Relaxed structures from a DFT study of Mg substituting for Co at the Σ11 (113)[1-10] symmetric tilt grain boundary in fluorite CoSi2

They can include metastable forms and reference structures, such as a clean host or a free molecule. Learned potentials proposed many of the starting structures, and made any amorphous part.

A periodic cell (Co31MgSi64), relaxed in r2SCAN:
96
Lattice="10.6311 0 0 0 10.6311 0 0 0 10.6311" pbc="T T T"
Si 6.585 1.311 1.313
Si 9.263 1.326 1.324
Si 1.297 3.978 1.313
Si 3.951 4 1.326
Si 6.62 3.999 1.323
Si 9.248 3.973 1.304
Si 1.3 6.637 1.309
Si 3.949 6.615 1.329
Si 6.623 6.614 1.319
Si 9.247 6.641 1.308
Si 6.587 9.301 1.318
Si 9.265 9.289 1.32
Si 1.187 1.416 1.415
Si 4.023 1.45 1.45
Si 1.186 9.2 1.419
Si 4.03 9.166 1.444
Co 2.615 5.308 2.642
Co 7.943 5.307 2.643
Co 2.661 10.622 2.582
Co 7.905 10.623 2.614
Co 5.317 2.675 2.672
Co 10.56 2.682 2.679
Co 5.318 7.939 2.671
Co 10.559 7.933 2.679
Si 1.297 1.316 3.976
Si 3.951 1.329 3.997
Si 6.62 1.326 3.998
Si 9.249 1.309 3.972
Si 1.294 3.984 3.983
Si 3.951 3.988 3.984
Si 6.625 3.988 3.986
Si 9.252 3.996 3.992
Si 1.292 6.631 3.986
Si 3.953 6.627 3.979
Si 6.624 6.626 3.99
Si 9.255 6.617 3.988
Si 1.299 9.298 3.973
Si 3.951 9.285 3.999
Si 6.623 9.288 3.994
Si 9.249 9.307 3.976
Co 2.617 2.645 5.305
Co 7.943 2.648 5.305
Co 5.283 5.307 5.304
Co 10.597 5.307 5.305
Co 2.619 7.969 5.304
Co 7.946 7.967 5.304
Co 5.275 10.622 5.305
Co 10.597 10.623 5.304
Si 1.297 1.314 6.632
Si 3.95 1.332 6.612
Si 6.623 1.322 6.611
Si 9.247 1.311 6.64
Si 1.294 3.99 6.628
Si 3.953 3.984 6.624
Si 6.623 3.993 6.624
Si 9.256 3.988 6.615
Si 1.296 6.625 6.623
Si 3.951 6.63 6.628
Si 6.626 6.622 6.619
Si 9.254 6.625 6.619
Si 1.296 9.299 6.635
Si 3.952 9.283 6.609
Si 6.622 9.291 6.613
Si 9.25 9.304 6.636
Co 5.318 2.676 7.936
Co 10.561 2.683 7.931
Co 5.318 7.939 7.935
Co 10.561 7.931 7.931
Co 2.619 5.308 7.969
Co 7.948 5.307 7.963
Co 2.656 10.622 8.022
Co 7.902 10.623 8
Si 1.187 1.42 9.196
Si 4.029 1.442 9.16
Si 1.19 9.195 9.191
Si 4.03 9.173 9.163
Si 6.583 1.316 9.296
Si 9.266 1.323 9.284
Si 1.299 3.977 9.295
Si 3.95 4.001 9.284
Si 6.624 3.996 9.284
Si 9.247 3.977 9.307
Si 1.298 6.638 9.3
Si 3.953 6.615 9.28
Si 6.622 6.617 9.287
Si 9.249 6.638 9.303
Si 6.588 9.294 9.29
Si 9.266 9.29 9.288
Co 2.661 2.584 10.62
Co 7.9 2.61 10.62
Co 5.276 5.307 10.619
Co 10.597 5.307 10.621
Co 2.662 8.032 10.62
Co 7.9 8.002 10.62
Co 0.005 10.623 10.619
Mg 2.638 10.623 10.62

A periodic cell (Co31MgSi64), relaxed in r2SCAN:
96
Lattice="10.6311 0 0 0 10.6311 0 0 0 10.6311" pbc="T T T"
Si 1.303 1.336 1.33
Si 9.334 1.34 1.335
Si 1.325 3.999 1.329
Si 3.985 4.019 1.33
Si 6.651 4.019 1.334
Si 9.313 3.996 1.326
Si 1.326 6.639 1.325
Si 3.983 6.618 1.335
Si 6.654 6.618 1.329
Si 9.312 6.642 1.33
Si 1.301 9.302 1.335
Si 9.335 9.298 1.33
Si 3.849 1.477 1.473
Si 6.786 1.466 1.468
Si 3.85 9.162 1.469
Si 6.786 9.171 1.471
Co 2.655 0.003 2.662
Co 7.989 0.004 2.669
Co 0.004 2.669 2.66
Co 5.318 2.671 2.665
Co 2.653 5.319 2.661
Co 7.981 5.319 2.659
Co 0.003 7.97 2.66
Co 5.319 7.968 2.664
Si 1.323 1.337 3.993
Si 3.984 1.337 4.014
Si 6.652 1.341 4.016
Si 9.316 1.336 3.991
Si 1.33 3.991 3.985
Si 3.986 4 3.994
Si 6.651 3.997 3.989
Si 9.307 3.996 3.988
Si 1.327 6.647 3.989
Si 3.988 6.638 3.989
Si 6.65 6.641 3.994
Si 9.309 6.641 3.984
Si 1.326 9.3 3.989
Si 3.983 9.301 4.016
Si 6.655 9.297 4.013
Si 9.314 9.303 3.995
Co 0.003 0.003 5.313
Co 5.319 0.003 5.313
Co 2.653 2.668 5.313
Co 7.982 2.669 5.313
Co 0.003 5.319 5.313
Co 5.319 5.319 5.313
Co 2.655 7.969 5.312
Co 7.984 7.969 5.312
Si 1.323 1.335 6.631
Si 3.982 1.341 6.612
Si 6.655 1.337 6.609
Si 9.312 1.337 6.636
Si 1.328 3.997 6.642
Si 3.987 3.997 6.631
Si 6.649 4 6.637
Si 9.31 3.99 6.636
Si 1.331 6.641 6.638
Si 3.986 6.64 6.636
Si 6.652 6.637 6.631
Si 9.307 6.647 6.64
Si 1.321 9.302 6.634
Si 3.985 9.296 6.609
Si 6.654 9.301 6.612
Si 9.314 9.301 6.633
Co 2.648 0.002 7.957
Co 7.983 0.004 7.964
Co 0.003 2.668 7.965
Co 5.318 2.67 7.961
Co 2.656 5.319 7.967
Co 7.984 5.319 7.965
Co 0.003 7.968 7.965
Co 5.32 7.967 7.961
Si 3.849 1.469 9.152
Si 6.788 1.477 9.156
Si 3.849 9.169 9.156
Si 6.789 9.16 9.152
Si 1.301 1.34 9.296
Si 9.337 1.336 9.291
Si 1.325 3.996 9.296
Si 3.984 4.021 9.296
Si 6.655 4.019 9.291
Si 9.311 3.998 9.3
Si 1.324 6.642 9.3
Si 3.986 6.617 9.291
Si 6.653 6.618 9.296
Si 9.313 6.639 9.297
Si 1.303 9.297 9.291
Si 9.335 9.301 9.295
Co 0.003 0.003 10.629
Mg 5.317 0.003 10.626
Co 2.655 2.666 10.628
Co 7.982 2.666 10.629
Co 0.003 5.319 10.628
Co 5.319 5.319 10.629
Co 2.656 7.971 10.628
Co 7.982 7.971 10.629

A periodic cell (Co59MgSi120), relaxed in r2SCAN with the first 26 atoms held:
180
Lattice="9.3966 6.233 0 -5.638 6.233 0 0 0 24.167" pbc="T T T"
Si -1.751 3.025 0.036
Si 1.753 2.995 0.038
Si 3.632 9.229 0.038
Si 0.128 9.258 0.036
Si -3.774 4.719 1.103
Si 3.744 4.719 1.103
Si 0.012 4.784 1.135
Si 1.891 11.017 1.135
Si -1.89 6.442 1.382
Si 5.627 6.442 1.382
Si 0.009 0.153 1.489
Si 1.889 6.386 1.489
Si 1.903 6.186 22.574
Si 3.783 12.419 22.574
Si -1.891 6.326 22.694
Si 5.626 6.326 22.694
Co -0.003 2.228 22.853
Co 1.876 8.461 22.853
Si -3.765 4.527 23.04
Si 3.752 4.527 23.04
Si -0.001 4.692 23.037
Si 1.878 10.925 23.037
Co -3.831 6.83 24.094
Co 3.687 6.83 24.094
Co 0.06 6.886 24.142
Co 7.578 6.886 24.142
Co 1.869 4.044 2.046
Co -1.874 4.11 2.026
Co 5.644 4.109 2.025
Co 3.75 10.279 2.048
Si 1.881 1.766 2.281
Si -0.002 8.033 2.279
Si 3.762 8.002 2.283
Si 7.515 8.034 2.279
Si -0.016 3.486 3.274
Si 3.766 3.484 3.256
Si 1.869 9.725 3.275
Si 5.646 9.727 3.268
Co -1.877 7.443 3.44
Co 5.643 7.449 3.448
Co -0.005 1.215 3.474
Co 1.876 7.451 3.474
Si -1.885 5.205 4.04
Si 1.871 5.199 4.029
Si 5.641 5.208 4.036
Si 3.761 11.431 4.034
Si -3.755 6.884 4.709
Si -0.009 6.894 4.727
Si 3.763 6.889 4.71
Si 7.51 6.899 4.735
Co -3.758 4.637 5.243
Co -0.013 4.636 5.231
Co 3.754 4.632 5.215
Co 1.883 10.875 5.236
Si -0.01 2.335 5.539
Si -1.88 8.559 5.527
Si 1.872 8.572 5.533
Si 5.641 8.566 5.536
Si 1.871 4.046 6.38
Si -1.883 4.071 6.428
Si 5.634 4.058 6.387
Si 3.758 10.307 6.417
Co 1.875 1.749 6.709
Co -0.007 8.003 6.742
Co 3.751 8.001 6.715
Co 7.516 8.01 6.759
Si -3.766 5.743 7.239
Si -0.014 5.75 7.205
Si 3.743 5.761 7.175
Si 7.538 5.756 7.207
Si 0.002 1.206 7.941
Si -1.89 7.424 7.925
Si 1.876 7.439 7.922
Si 5.626 7.453 7.931
Co 1.845 5.171 8.43
Co 5.646 5.192 8.422
Co -1.874 5.197 8.495
Co 3.753 11.435 8.505
Si -1.872 2.92 8.72
Si 1.861 2.851 8.656
Si 0.004 9.127 8.705
Si 3.757 9.127 8.655
Si 3.796 4.521 9.408
Si -0.053 4.607 9.65
Si 1.81 10.868 9.623
Si -3.695 4.656 9.679
Co 0.029 2.338 10.009
Co -1.903 8.49 9.981
Co 1.904 8.608 9.984
Co 5.609 8.607 9.979
Si 1.782 6.349 10.343
Si 5.705 6.302 10.383
Si 9.324 6.302 10.499
Si -1.836 6.136 10.604
Co 1.968 4.07 10.722
Co 3.738 10.266 10.786
Si 1.868 1.503 10.918
Si 3.765 7.843 10.945
Si 0.005 7.975 10.961
Si 7.507 8.002 10.953
Mg 3.762 5.419 12.027
Co -3.819 5.607 12.036
Co 0.143 5.676 12.013
Co 7.491 5.693 12.009
Si 0.2 3.294 12.112
Si 5.542 9.511 12.118
Si 1.932 9.56 12.126
Si 3.458 2.903 12.151
Si 1.859 1.397 13.235
Si 3.731 7.749 13.228
Si 0.009 7.777 13.196
Si 7.526 7.817 13.179
Si -1.844 5.989 13.445
Si 3.708 12.325 13.545
Si 1.82 6.207 13.738
Si 5.731 6.151 13.693
Co 0.015 2.204 14.12
Co 5.624 8.432 14.137
Co -1.889 8.279 14.184
Co 1.876 8.505 14.155
Si -3.76 4.485 14.383
Si 0.008 4.469 14.398
Si 1.884 10.741 14.43
Si 3.776 4.318 14.576
Si 1.872 2.73 15.404
Si -1.872 2.768 15.376
Si -0.009 8.973 15.411
Si 3.766 9.024 15.393
Co -1.874 5.037 15.545
Co 1.885 5.021 15.614
Co 5.646 5.025 15.633
Co 3.769 11.303 15.571
Si 0.007 1.074 16.144
Si -1.883 7.257 16.209
Si 1.885 7.3 16.155
Si 5.635 7.293 16.159
Si -3.75 5.591 16.844
Si -0.005 5.592 16.839
Si 3.766 5.604 16.889
Si 7.531 5.613 16.852
Co 7.519 7.862 17.34
Co 1.878 1.611 17.378
Co 0.004 7.838 17.365
Co 3.761 7.863 17.352
Si -1.882 3.929 17.647
Si 1.884 3.907 17.679
Si 5.635 3.907 17.69
Si 3.767 10.167 17.652
Si -0.006 2.192 18.533
Si 1.885 8.427 18.535
Si 5.643 8.423 18.537
Si -1.873 8.416 18.555
Co -0.002 4.499 18.832
Co 1.888 10.734 18.834
Co -3.753 4.487 18.861
Co 3.759 4.483 18.881
Si 3.753 6.744 19.346
Si 7.525 6.748 19.34
Si -3.767 6.741 19.359
Si 0.008 6.741 19.359
Si -1.873 5.057 20.054
Si 1.873 5.057 20.054
Si 5.649 5.059 20.057
Si 3.76 11.289 20.051
Co -0.003 1.068 20.601
Co -1.877 7.289 20.608
Co 1.882 7.303 20.6
Co 5.642 7.295 20.594
Si 3.764 3.343 20.842
Si -0.008 3.383 20.772
Si 1.877 9.619 20.774
Si 5.643 9.582 20.832
Si 1.951 1.623 21.776
Si -0.079 7.878 21.792
Si 3.833 7.858 21.771
Si 7.437 7.877 21.791
Co 1.849 3.908 22.088
Co -1.855 3.958 22.1
Co 5.663 3.96 22.101
Co 3.731 10.141 22.088

A periodic cell (Co59MgSi120), relaxed in r2SCAN with the first 26 atoms held:
180
Lattice="9.3966 6.233 0 -5.638 6.233 0 0 0 24.167" pbc="T T T"
Si -1.751 3.025 0.036
Si 1.753 2.995 0.038
Si 3.632 9.229 0.038
Si 0.128 9.258 0.036
Si -3.774 4.719 1.103
Si 3.744 4.719 1.103
Si 0.012 4.784 1.135
Si 1.891 11.017 1.135
Si -1.89 6.442 1.382
Si 5.627 6.442 1.382
Si 0.009 0.153 1.489
Si 1.889 6.386 1.489
Si 1.903 6.186 22.574
Si 3.783 12.419 22.574
Si -1.891 6.326 22.694
Si 5.626 6.326 22.694
Co -0.003 2.228 22.853
Co 1.876 8.461 22.853
Si -3.765 4.527 23.04
Si 3.752 4.527 23.04
Si -0.001 4.692 23.037
Si 1.878 10.925 23.037
Co -3.831 6.83 24.094
Co 3.687 6.83 24.094
Co 0.06 6.886 24.142
Co 7.578 6.886 24.142
Co 1.869 4.045 2.049
Co -1.872 4.11 2.024
Co 5.643 4.108 2.022
Co 3.75 10.277 2.047
Si 1.882 1.767 2.281
Si -0.001 8.032 2.277
Si 3.761 8 2.281
Si 7.517 8.034 2.279
Si -0.014 3.494 3.281
Si 3.767 3.484 3.257
Si 1.868 9.716 3.269
Si 5.651 9.722 3.26
Co -1.875 7.444 3.441
Co 5.642 7.446 3.443
Co -0.002 1.219 3.478
Co 1.876 7.446 3.471
Si -1.873 5.205 4.039
Si 1.871 5.197 4.033
Si 5.636 5.205 4.032
Si 3.762 11.433 4.029
Si -3.75 6.885 4.712
Si -0.007 6.894 4.726
Si 3.765 6.882 4.707
Si 7.51 6.899 4.731
Co -3.749 4.633 5.224
Co 3.753 4.629 5.219
Co 1.878 10.867 5.221
Co -0.004 4.642 5.25
Si -0.002 2.339 5.54
Si -1.874 8.559 5.529
Si 1.877 8.563 5.534
Si 5.644 8.563 5.529
Si 5.631 4.047 6.383
Si -1.882 4.079 6.432
Si 1.879 4.061 6.409
Si 3.764 10.283 6.378
Co 1.886 1.76 6.713
Co -0.001 7.993 6.742
Co 3.759 7.981 6.712
Co 7.515 8.02 6.753
Si 0.004 5.742 7.242
Si 3.734 5.74 7.198
Si -3.747 5.752 7.203
Si 7.529 5.766 7.169
Si 0.007 1.221 7.92
Si -1.883 7.436 7.943
Si 1.882 7.415 7.92
Si 5.637 7.444 7.934
Co 5.62 5.182 8.411
Co 3.781 11.416 8.422
Co -1.885 5.211 8.504
Co 1.881 5.173 8.489
Si 3.779 9.103 8.642
Si -1.886 2.927 8.724
Si 1.897 2.874 8.659
Si -0.019 9.113 8.712
Si 1.835 10.76 9.394
Si 3.832 4.593 9.634
Si -3.701 4.625 9.668
Si -0.065 4.657 9.67
Co 0.031 2.394 9.979
Co -1.892 8.528 10.008
Co 1.913 8.537 9.961
Co 5.61 8.579 10.007
Si 0.058 0.128 10.323
Si 5.611 6.251 10.386
Si 1.864 6.278 10.473
Si -1.884 6.17 10.612
Co 3.673 10.313 10.713
Co 1.911 4.022 10.774
Si 1.884 1.595 10.949
Si 3.773 7.763 10.932
Si 7.53 7.973 10.94
Si 0.013 7.944 10.957
Mg 7.565 5.481 12.011
Co 0.07 5.671 12.002
Si 3.702 3.245 12.122
Si 0.127 3.313 12.124
Co 3.793 5.601 12.073
Co -3.913 5.678 12.082
Si 2.138 9.179 12.137
Si 5.415 9.556 12.11
Si 1.871 1.552 13.215
Si 0.02 7.748 13.198
Si 3.755 7.674 13.229
Si 7.546 7.822 13.203
Si -1.897 6.065 13.463
Si 1.891 6.053 13.556
Si 5.588 6.115 13.693
Si -5.588 6.231 13.764
Co -1.874 8.382 14.123
Co 5.627 8.438 14.109
Co 0.015 2.29 14.165
Co 1.894 8.369 14.198
Si 3.759 4.438 14.417
Si -3.764 4.489 14.4
Si -0.014 4.545 14.385
Si 1.857 10.613 14.579
Si -1.898 2.8 15.381
Si 1.91 2.773 15.404
Si -0.016 8.975 15.397
Si 3.775 8.996 15.411
Co -1.893 5.074 15.549
Co 1.882 5.04 15.584
Co 5.608 5.029 15.643
Co 3.758 11.275 15.63
Si 0.001 1.087 16.16
Si -1.878 7.299 16.16
Si 1.876 7.275 16.191
Si 5.634 7.299 16.151
Si -0.009 5.606 16.824
Si -3.75 5.607 16.866
Si 3.745 5.596 16.883
Si 7.506 5.622 16.872
Co 7.511 7.875 17.341
Co 1.881 1.626 17.36
Co -0.004 7.851 17.369
Co 3.763 7.852 17.366
Si -1.888 3.946 17.646
Si 1.883 3.927 17.663
Si 5.626 3.91 17.693
Si 3.762 10.15 17.683
Si -0.005 2.2 18.531
Si -1.882 8.423 18.549
Si 1.881 8.427 18.541
Si 5.642 8.425 18.546
Co -0.004 4.507 18.824
Co 1.878 10.738 18.845
Co -3.755 4.489 18.871
Co 3.751 4.486 18.885
Si -3.765 6.747 19.35
Si 7.522 6.754 19.341
Si 0.004 6.747 19.355
Si 3.752 6.744 19.355
Si -1.872 5.059 20.055
Si 1.867 5.059 20.055
Si 5.641 5.061 20.062
Si 3.756 11.295 20.055
Co 0 1.074 20.595
Co -1.878 7.292 20.605
Co 1.878 7.302 20.604
Co 5.641 7.296 20.602
Si 3.762 3.344 20.843
Si -0.01 3.39 20.769
Si 1.872 9.616 20.776
Si 5.646 9.583 20.837
Si 1.95 1.624 21.774
Si -0.081 7.878 21.794
Si 3.83 7.858 21.774
Si 7.439 7.88 21.79
Co 1.849 3.907 22.087
Co -1.854 3.961 22.101
Co 5.662 3.959 22.104
Co 3.73 10.141 22.087

A periodic cell (Co59MgSi120), relaxed in r2SCAN with the first 26 atoms held:
180
Lattice="9.3966 6.233 0 -5.638 6.233 0 0 0 24.167" pbc="T T T"
Si -1.751 3.025 0.036
Si 1.753 2.995 0.038
Si 3.632 9.229 0.038
Si 0.128 9.258 0.036
Si -3.774 4.719 1.103
Si 3.744 4.719 1.103
Si 0.012 4.784 1.135
Si 1.891 11.017 1.135
Si -1.89 6.442 1.382
Si 5.627 6.442 1.382
Si 0.009 0.153 1.489
Si 1.889 6.386 1.489
Si 1.903 6.186 22.574
Si 3.783 12.419 22.574
Si -1.891 6.326 22.694
Si 5.626 6.326 22.694
Co -0.003 2.228 22.853
Co 1.876 8.461 22.853
Si -3.765 4.527 23.04
Si 3.752 4.527 23.04
Si -0.001 4.692 23.037
Si 1.878 10.925 23.037
Co -3.831 6.83 24.094
Co 3.687 6.83 24.094
Co 0.06 6.886 24.142
Co 7.578 6.886 24.142
Co 1.869 4.042 2.048
Co -1.874 4.109 2.025
Co 5.645 4.111 2.027
Co 3.749 10.278 2.051
Si 1.883 1.767 2.29
Si -0.001 8.035 2.282
Si 3.759 8.001 2.286
Si 7.512 8.032 2.287
Si -0.015 3.489 3.281
Si 3.767 3.49 3.266
Si 1.868 9.725 3.281
Si 5.647 9.727 3.27
Co -0.004 1.214 3.48
Co -1.871 7.447 3.453
Co 1.875 7.449 3.481
Co 5.634 7.448 3.461
Si -1.885 5.205 4.041
Si 1.876 5.193 4.034
Si 5.639 5.205 4.043
Si 3.757 11.431 4.039
Si -3.754 6.889 4.722
Si -0.007 6.893 4.742
Si 3.759 6.886 4.727
Si 7.51 6.898 4.74
Co -3.757 4.638 5.239
Co -0.014 4.637 5.239
Co 3.759 4.63 5.232
Co 1.877 10.872 5.248
Si -0.01 2.334 5.548
Si -1.876 8.562 5.542
Si 1.876 8.564 5.535
Si 5.635 8.566 5.545
Si -1.886 4.07 6.431
Si 1.868 4.065 6.402
Si 5.631 4.064 6.412
Si 3.766 10.299 6.405
Co 1.877 1.764 6.731
Co -0.001 8.006 6.767
Co 3.752 7.985 6.753
Co 7.509 8.006 6.766
Si -3.767 5.749 7.232
Si -0.018 5.742 7.211
Si 3.771 5.731 7.203
Si 7.528 5.756 7.217
Si 0.001 1.201 7.94
Si 1.879 7.443 7.921
Si 5.64 7.416 7.944
Si -1.898 7.444 7.959
Co 5.663 5.138 8.516
Co -1.89 5.208 8.505
Co 1.872 5.222 8.451
Co 3.756 11.413 8.492
Si -1.896 2.914 8.728
Si 1.887 2.879 8.671
Si 0.005 9.098 8.728
Si 3.77 9.121 8.657
Si -0.081 4.601 9.612
Si 3.772 4.601 9.569
Si 1.865 10.944 9.648
Si -3.693 4.631 9.68
Co 0.03 2.334 9.993
Co -1.868 8.558 10.049
Co 5.574 8.55 9.999
Si 1.907 6.359 10.384
Si -0.024 0.071 10.48
Si 5.612 6.319 10.473
Si -1.868 6.132 10.63
Co 1.833 4.107 10.721
Co 3.731 10.215 10.727
Si 1.884 1.535 10.927
Si 0.089 7.732 10.852
Si 3.632 7.835 10.893
Si 7.512 7.979 10.948
Mg 5.557 3.975 11.633
Co -3.824 5.605 12.034
Co 7.559 5.638 11.955
Si 0.148 3.26 12.123
Co 0.038 5.636 12.116
Si 5.532 9.486 12.11
Si 3.219 3.21 12.208
Co 3.664 5.608 12.16
Si 2.287 9.504 12.269
Si 1.859 1.411 13.228
Si 3.757 7.659 13.214
Si 0.043 7.755 13.155
Si 7.532 7.752 13.173
Si -1.864 6.036 13.487
Si 1.858 6.098 13.643
Si 5.654 6.076 13.555
Si 3.726 12.312 13.573
Co 0.01 2.183 14.131
Co -1.871 8.384 14.101
Co 5.628 8.383 14.098
Co 1.915 8.428 14.182
Si -3.755 4.45 14.379
Si 0.002 4.467 14.393
Si 3.752 4.454 14.429
Si 1.887 10.687 14.484
Si 1.884 2.747 15.388
Si -1.884 2.757 15.356
Si -0.008 8.979 15.371
Si 3.796 8.983 15.401
Co -1.885 5.035 15.546
Co 1.876 5.019 15.614
Co 5.637 5.032 15.575
Co 3.775 11.271 15.584
Si 0.008 1.055 16.142
Si -1.876 7.28 16.133
Si 5.639 7.282 16.142
Si 1.888 7.273 16.161
Si -3.746 5.588 16.846
Si -0.014 5.595 16.822
Si 7.522 5.605 16.839
Si 3.766 5.587 16.86
Co -0.002 7.845 17.344
Co 7.519 7.854 17.334
Co 1.889 1.607 17.353
Co 3.771 7.843 17.362
Si -1.885 3.923 17.639
Si 1.885 3.906 17.665
Si 5.633 3.914 17.654
Si 3.77 10.149 17.656
Si 0.003 2.189 18.519
Si -1.873 8.415 18.536
Si 1.882 8.419 18.523
Si 5.649 8.416 18.538
Co -0.003 4.497 18.822
Co 1.883 10.729 18.823
Co -3.754 4.481 18.862
Co 3.764 4.478 18.869
Si -3.763 6.737 19.344
Si 0.008 6.741 19.342
Si 3.755 6.736 19.349
Si 7.526 6.743 19.335
Si -1.872 5.054 20.049
Si 1.874 5.053 20.043
Si 5.649 5.054 20.05
Si 3.757 11.286 20.045
Co 0 1.068 20.593
Co -1.876 7.289 20.597
Co 1.88 7.3 20.596
Co 5.644 7.289 20.597
Si 3.765 3.343 20.835
Si -0.007 3.383 20.766
Si 1.874 9.616 20.767
Si 5.645 9.578 20.832
Si 1.951 1.623 21.768
Si -0.079 7.877 21.787
Si 3.832 7.856 21.768
Si 7.44 7.877 21.789
Co 1.85 3.908 22.084
Co -1.854 3.959 22.099
Co 5.663 3.958 22.1
Co 3.73 10.14 22.085

A periodic cell (Co59MgSi120), relaxed in r2SCAN with the first 26 atoms held:
180
Lattice="9.3966 6.233 0 -5.638 6.233 0 0 0 24.167" pbc="T T T"
Si -1.751 3.025 0.036
Si 1.753 2.995 0.038
Si 3.632 9.229 0.038
Si 0.128 9.258 0.036
Si -3.774 4.719 1.103
Si 3.744 4.719 1.103
Si 0.012 4.784 1.135
Si 1.891 11.017 1.135
Si -1.89 6.442 1.382
Si 5.627 6.442 1.382
Si 0.009 0.153 1.489
Si 1.889 6.386 1.489
Si 1.903 6.186 22.574
Si 3.783 12.419 22.574
Si -1.891 6.326 22.694
Si 5.626 6.326 22.694
Co -0.003 2.228 22.853
Co 1.876 8.461 22.853
Si -3.765 4.527 23.04
Si 3.752 4.527 23.04
Si -0.001 4.692 23.037
Si 1.878 10.925 23.037
Co -3.831 6.83 24.094
Co 3.687 6.83 24.094
Co 0.06 6.886 24.142
Co 7.578 6.886 24.142
Co 1.87 4.045 2.047
Co -1.872 4.11 2.028
Co 5.643 4.11 2.029
Co 3.75 10.283 2.055
Si 1.883 1.764 2.272
Si -0.002 8.033 2.274
Si 3.765 8.005 2.278
Si 7.519 8.032 2.275
Si -0.012 3.484 3.277
Si 3.767 3.487 3.259
Si 1.868 9.742 3.28
Si 5.65 9.732 3.273
Co -1.88 7.442 3.443
Co 5.65 7.45 3.443
Co 0.001 1.216 3.472
Co 1.878 7.456 3.474
Si -1.871 5.2 4.039
Si 1.876 5.204 4.014
Si 5.64 5.21 4.036
Si 3.764 11.428 4.049
Si -3.756 6.871 4.699
Si -0.009 6.898 4.707
Si 3.773 6.901 4.684
Si 7.518 6.9 4.732
Co 0.002 4.624 5.247
Co 3.752 4.631 5.233
Co -3.739 4.638 5.259
Co 1.873 10.893 5.264
Si -0.01 2.301 5.544
Si -1.887 8.549 5.513
Si 1.883 8.601 5.501
Si 5.68 8.569 5.524
Si 1.877 3.943 6.317
Si -1.881 4.037 6.449
Si 5.642 4.074 6.432
Si 3.766 10.328 6.422
Co 1.882 1.694 6.724
Co -0.02 8.043 6.721
Co 3.796 8.046 6.682
Co 7.522 7.98 6.774
Si -0.121 5.814 7.113
Si 3.922 5.842 7.085
Si -3.739 5.693 7.285
Si 7.504 5.719 7.284
Si 1.894 7.641 7.813
Si -0.012 1.146 7.957
Si -1.874 7.414 7.955
Si 5.654 7.44 7.971
Co 3.756 11.383 8.523
Co -1.786 5.175 8.559
Co 5.557 5.165 8.563
Mg 1.933 5.27 8.586
Si 1.879 2.658 8.708
Si 3.795 9.081 8.689
Si -1.866 2.869 8.751
Si -0.028 9.092 8.752
Si -3.679 4.587 9.692
Si 1.802 10.775 9.67
Co 0.021 2.277 10.028
Si -0.241 4.524 10.01
Si 4.043 4.472 10.044
Co 1.898 8.366 9.989
Co 5.637 8.507 10.029
Co -1.903 8.433 10.055
Si 9.366 6.24 10.523
Co 1.896 4.019 10.614
Si -1.925 6.131 10.707
Si 5.702 6.158 10.668
Co 3.738 10.189 10.77
Si 1.855 1.538 11.016
Si 1.869 6.235 11.015
Si 3.797 7.762 10.979
Si -0.009 7.864 10.987
Si 7.528 7.899 10.983
Co 7.589 5.624 12.03
Co -3.855 5.597 12.08
Si 2.003 9.451 12.127
Si 5.506 9.459 12.139
Si 0.078 3.191 12.164
Si 3.647 3.16 12.169
Co 3.766 5.529 12.182
Co -0.028 5.59 12.171
Si 3.76 7.704 13.249
Si -0.012 7.778 13.23
Si 7.533 7.755 13.216
Si 1.852 1.466 13.269
Si 5.672 6.043 13.545
Si -1.908 6.045 13.556
Si 3.734 12.319 13.61
Si 1.867 6.104 13.66
Co 5.638 8.38 14.139
Co -0.001 2.188 14.182
Co -1.902 8.371 14.166
Co 1.885 8.42 14.152
Si -3.766 4.445 14.408
Si 3.754 4.444 14.427
Si -0.01 4.471 14.423
Si 1.877 10.697 14.405
Si -1.894 2.76 15.391
Si 1.877 2.763 15.411
Si -0.008 8.993 15.391
Si 3.766 8.988 15.397
Co -1.899 5.033 15.589
Co 1.876 5.032 15.619
Co 5.64 5.032 15.584
Co 3.757 11.263 15.599
Si -0.002 1.046 16.172
Si -1.886 7.274 16.178
Si 1.878 7.289 16.166
Si 5.634 7.277 16.159
Si -0.013 5.6 16.838
Si 7.513 5.597 16.837
Si -3.764 5.588 16.866
Si 3.765 5.59 16.859
Co 1.877 1.612 17.372
Co 3.76 7.847 17.363
Co 7.512 7.847 17.358
Co -0.003 7.851 17.358
Si -1.891 3.916 17.664
Si 1.881 3.913 17.675
Si 5.632 3.92 17.664
Si 3.761 10.148 17.665
Si -0.007 2.192 18.535
Si -1.879 8.419 18.547
Si 1.878 8.424 18.532
Si 5.638 8.416 18.545
Co -0.005 4.499 18.833
Co 1.879 10.731 18.833
Co -3.761 4.479 18.875
Co 3.759 4.482 18.873
Si 0.005 6.741 19.349
Si 7.522 6.74 19.35
Si -3.768 6.735 19.355
Si 3.751 6.737 19.35
Si -1.876 5.054 20.057
Si 1.872 5.054 20.051
Si 5.644 5.054 20.055
Si 3.752 11.286 20.053
Co -0.002 1.067 20.6
Co -1.878 7.29 20.601
Co 1.878 7.3 20.599
Co 5.64 7.289 20.602
Si 3.764 3.344 20.838
Si -0.008 3.383 20.773
Si 1.872 9.616 20.773
Si 5.642 9.575 20.839
Si 1.95 1.622 21.774
Si -0.079 7.877 21.79
Si 3.829 7.856 21.771
Si 7.437 7.877 21.793
Co 1.85 3.907 22.087
Co -1.855 3.957 22.102
Co 5.662 3.958 22.103
Co 3.729 10.139 22.089
